Relaxed structures: Cmcm ZrSi2(001) on R3c LiNbO3(11-20)

3 cells of ZrSi2(001) on 2 of LiNbO3(11-20), with [3-10] along [1-100]; the film is strained by +4.7% and −4.8% in the plane and +0.2% along its normal. The learned potential PET-MAD placed the film on the substrate, for up to three pairs of terminations. DFT then relaxed up to 6 Å on each side of the interface, with the rest of the substrate held and the rest of the film rigid, and the same atoms of each slab alone.

The strained slab of Cmcm ZrSi2(001) alone (42 Si and 21 Zr atoms), relaxed in r2SCAN+rVV10:
63
Lattice="-4.7779 7.4553 0 -6.1627 -7.4553 0 0 0 25.6" pbc="T T F"
Si -4.464 -4.676 7.147
Si -5.595 2.779 7.147
Si -1.949 2.779 7.147
Zr -6.396 -6.758 7.341
Zr -7.528 0.697 7.341
Zr -3.881 0.697 7.341
Si -9.468 -1.422 7.374
Si -5.822 -1.422 7.374
Si -2.175 -1.422 7.374
Zr -6.142 -3.668 9.063
Si -7.711 -1.433 9.067
Si -4.064 -1.433 9.067
Si -9.312 1.486 9.124
Si -5.665 1.486 9.124
Si -2.018 1.486 9.124
Zr -7.273 3.787 9.063
Zr -3.627 3.787 9.063
Si -5.196 6.023 9.067
Si -8.004 -4.427 10.944
Si -4.357 -4.427 10.944
Si -9.523 -1.499 10.943
Si -5.876 -1.499 10.943
Si -2.229 -1.499 10.943
Si -5.488 3.029 10.944
Zr -6.401 -6.772 10.968
Zr -7.532 0.683 10.968
Zr -3.885 0.683 10.968
Zr -6.112 -3.617 12.801
Si -7.772 -1.462 12.801
Si -4.125 -1.462 12.801
Si -9.327 1.485 12.802
Si -5.68 1.485 12.802
Si -2.033 1.485 12.802
Zr -7.243 3.838 12.801
Zr -3.596 3.838 12.801
Si -5.256 5.993 12.801
Zr -6.416 -6.786 14.617
Si -7.989 -4.404 14.64
Si -4.342 -4.404 14.64
Si -9.535 -1.494 14.598
Si -5.888 -1.494 14.598
Si -2.241 -1.494 14.598
Zr -7.547 0.669 14.617
Zr -3.901 0.669 14.617
Si -5.473 3.052 14.64
Zr -6.135 -3.638 16.52
Si -7.759 -1.451 16.495
Si -4.112 -1.451 16.495
Si -9.332 1.522 16.457
Si -5.685 1.522 16.457
Si -2.038 1.522 16.457
Zr -7.266 3.817 16.52
Zr -3.619 3.817 16.52
Si -5.244 6.005 16.495
Zr -6.44 -6.77 18.223
Si -9.521 -1.421 18.164
Si -5.874 -1.421 18.164
Si -2.228 -1.421 18.164
Zr -7.572 0.685 18.223
Zr -3.925 0.685 18.223
Si -4.498 -4.682 18.459
Si -5.629 2.774 18.459
Si -1.982 2.774 18.459

The interface (32 Li, 32 Nb, 96 O, 42 Si and 21 Zr atoms), relaxed in r2SCAN+rVV10:
223
Lattice="-4.7779 7.4553 0 -6.1627 -7.4553 0 0 0 48" pbc="T T F"
O -6.999 -5.288 7.321
O -6.306 2.167 7.321
O -6.818 -1.131 7.977
O -1.348 -1.131 7.977
O -4.98 -3.399 8.206
O -4.288 4.056 8.206
Nb -5.865 -5.178 8.615
Nb -5.172 2.277 8.615
O -10.072 0.359 8.811
O -4.601 0.359 8.811
Nb -5.367 -1.574 8.855
Li -8.159 -0.143 8.947
Li -2.688 -0.143 8.947
Nb -4.675 5.881 8.855
Li -3.173 -3.646 9.066
Li -2.48 3.81 9.066
O -8.807 -1.858 9.797
O -3.337 -1.858 9.797
O -7.074 -4.636 9.928
O -6.381 2.819 9.928
O -4.299 -4.791 10.384
O -3.607 2.665 10.384
O -6.063 -1.877 10.55
O -5.37 5.578 10.55
O -7.497 0.346 10.773
O -2.027 0.346 10.773
Li -5.8 -3.806 11.398
Nb -7.687 2.105 11.447
Nb -2.216 2.105 11.447
Li -5.108 3.649 11.398
Nb -8.019 -1.608 11.461
Nb -2.549 -1.608 11.461
Li -5.571 -0.018 11.609
Li -0.101 -0.018 11.609
O -7.939 -3.37 12.1
O -7.246 4.085 12.1
O -6.432 -5.655 12.358
O -9.468 -0.936 12.444
O -3.998 -0.936 12.444
O -5.74 1.8 12.358
O -6.721 -0.958 13.022
O -1.251 -0.958 13.022
O -8.493 1.79 13.108
O -3.023 1.79 13.108
O -5.181 -3.381 13.351
O -4.489 4.075 13.351
Nb -5.615 -5.351 14.015
Li -8.548 -3.725 14.015
Nb -5.268 -1.624 14.015
Li -8.202 0.002 14.015
Li -2.732 0.002 14.015
Nb -4.922 2.104 14.015
Li -7.856 3.73 14.015
Nb -4.576 5.832 14.015
O -10.306 0.347 14.678
O -4.835 0.347 14.678
O -8.842 -1.937 14.918
O -3.372 -1.937 14.918
O -7.073 -4.697 15.005
O -6.381 2.758 15.005
O -4.338 -4.697 15.581
O -3.646 2.758 15.581
O -6.107 -1.937 15.668
O -5.414 5.518 15.668
O -7.571 0.347 15.908
O -2.1 0.347 15.908
Li -5.813 -3.725 16.571
Nb -8.004 -1.624 16.571
Nb -2.533 -1.624 16.571
Li -10.937 0.002 16.571
Li -5.467 0.002 16.571
Nb -7.657 2.104 16.571
Nb -2.187 2.104 16.571
Li -5.12 3.73 16.571
O -7.917 -3.381 17.235
O -7.224 4.075 17.235
O -6.453 -5.665 17.474
O -5.761 1.791 17.474
O -9.462 -0.969 17.561
O -3.992 -0.969 17.561
O -6.727 -0.969 18.137
O -1.257 -0.969 18.137
O -8.496 1.791 18.225
O -3.025 1.791 18.225
O -5.181 -3.381 18.464
O -4.489 4.075 18.464
Nb -5.615 -5.351 19.127
Li -8.548 -3.725 19.127
Nb -5.268 -1.624 19.127
Li -8.202 0.002 19.127
Li -2.732 0.002 19.127
Nb -4.922 2.104 19.127
Li -7.856 3.73 19.127
Nb -4.576 5.832 19.127
O -10.306 0.347 19.791
O -4.835 0.347 19.791
O -8.842 -1.937 20.03
O -3.372 -1.937 20.03
O -7.073 -4.697 20.117
O -6.381 2.758 20.117
O -4.338 -4.697 20.694
O -3.646 2.758 20.694
O -6.107 -1.937 20.781
O -5.414 5.518 20.781
O -7.571 0.347 21.02
O -2.1 0.347 21.02
Li -5.813 -3.725 21.684
Nb -8.004 -1.624 21.684
Nb -2.533 -1.624 21.684
Li -10.937 0.002 21.684
Li -5.467 0.002 21.684
Nb -7.657 2.104 21.684
Nb -2.187 2.104 21.684
Li -5.12 3.73 21.684
O -7.917 -3.381 22.347
O -7.224 4.075 22.347
O -6.425 -5.657 22.557
O -5.776 1.799 22.574
O -9.469 -0.986 22.671
O -3.986 -0.973 22.687
O -1.254 -0.955 23.249
O -6.723 -0.98 23.267
O -8.476 1.741 23.347
O -3.045 1.786 23.318
O -5.125 -3.371 23.579
O -4.561 4.077 23.669
Li -2.784 -0.05 24.15
Nb -5.549 -5.34 24.18
Li -8.604 -3.638 24.159
Nb -4.983 2.107 24.244
Nb -5.245 -1.61 24.253
Li -8.181 -0.097 24.343
Nb -4.559 5.875 24.304
Li -7.803 3.776 24.423
O -4.825 0.338 24.861
O -10.299 0.401 24.947
O -7.094 -4.687 25.117
O -8.881 -1.848 25.162
O -3.396 -1.823 25.299
O -6.385 2.547 25.411
O -4.323 -4.647 25.764
O -3.663 2.718 25.756
O -6.154 -1.894 25.896
O -5.51 5.638 25.919
Li -5.575 0.022 26.615
O -7.525 0.206 26.614
O -1.757 0.5 26.595
Li -5.1 3.87 26.628
Li -5.441 -3.445 26.685
Nb -2.112 2.328 26.658
Li -10.732 0.075 26.878
Nb -7.99 -1.857 26.959
Nb -2.519 -1.459 26.983
Nb -7.882 2.056 27.001
O -7.336 4.066 27.356
O -7.122 -3.702 27.54
O -3.445 4.762 27.503
O -4.112 -0.493 27.639
O -9.544 1.295 27.927
O -2.985 2.224 28.388
Si -4.507 -1.227 29.145
Si -5.644 6.274 29.386
Si -4.761 -5.463 29.465
Zr -2.841 -3.373 29.492
Si -8.05 -1.029 29.461
Si -5.99 1.882 29.459
Zr -3.863 4.126 29.48
Zr -6.433 -3.26 29.58
Si -2.367 1.916 29.921
Si -6.571 -5.468 31.281
Si -8.232 -2.533 31.332
Si -4.556 -2.495 31.346
Zr -9.849 -0.244 31.335
Zr -6.147 -0.238 31.282
Si -7.779 1.946 31.276
Si -4.25 1.963 31.337
Si -5.709 4.903 31.306
Zr -2.583 -0.292 31.359
Si -2.318 1.907 33.146
Si -4.798 -5.547 33.16
Zr -6.451 -3.37 33.177
Zr -2.811 -3.371 33.193
Si -8.046 -1.018 33.17
Si -4.412 -1.041 33.189
Si -5.973 1.898 33.185
Zr -3.954 4.086 33.176
Si -5.551 6.41 33.171
Si -6.697 -5.52 35.017
Si -8.252 -2.573 35.017
Si -4.605 -2.573 35.017
Zr -9.815 -0.219 35.017
Zr -6.168 -0.219 35.017
Zr -2.521 -0.219 35.017
Si -7.828 1.935 35.017
Si -4.181 1.935 35.017
Si -5.736 4.883 35.017
Si -4.814 -5.551 36.813
Zr -6.473 -3.388 36.832
Zr -2.826 -3.388 36.832
Si -5.945 1.904 36.813
Si -2.298 1.904 36.813
Zr -3.957 4.067 36.832
Si -8.045 -1.006 36.855
Si -4.398 -1.006 36.855
Si -5.529 6.45 36.855
Si -6.685 -5.508 38.711
Si -8.257 -2.536 38.673
Si -4.611 -2.536 38.673
Zr -9.838 -0.24 38.736
Zr -6.191 -0.24 38.736
Zr -2.544 -0.24 38.736
Si -7.816 1.947 38.711
Si -4.169 1.947 38.711
Si -5.742 4.92 38.673
Si -4.8 -5.479 40.38
Zr -6.497 -3.372 40.438
Zr -2.85 -3.372 40.438
Si -5.931 1.977 40.38
Si -2.284 1.977 40.38
Zr -3.981 4.083 40.438
Si -8.201 -1.284 40.675
Si -4.554 -1.284 40.675
Si -5.685 6.171 40.675
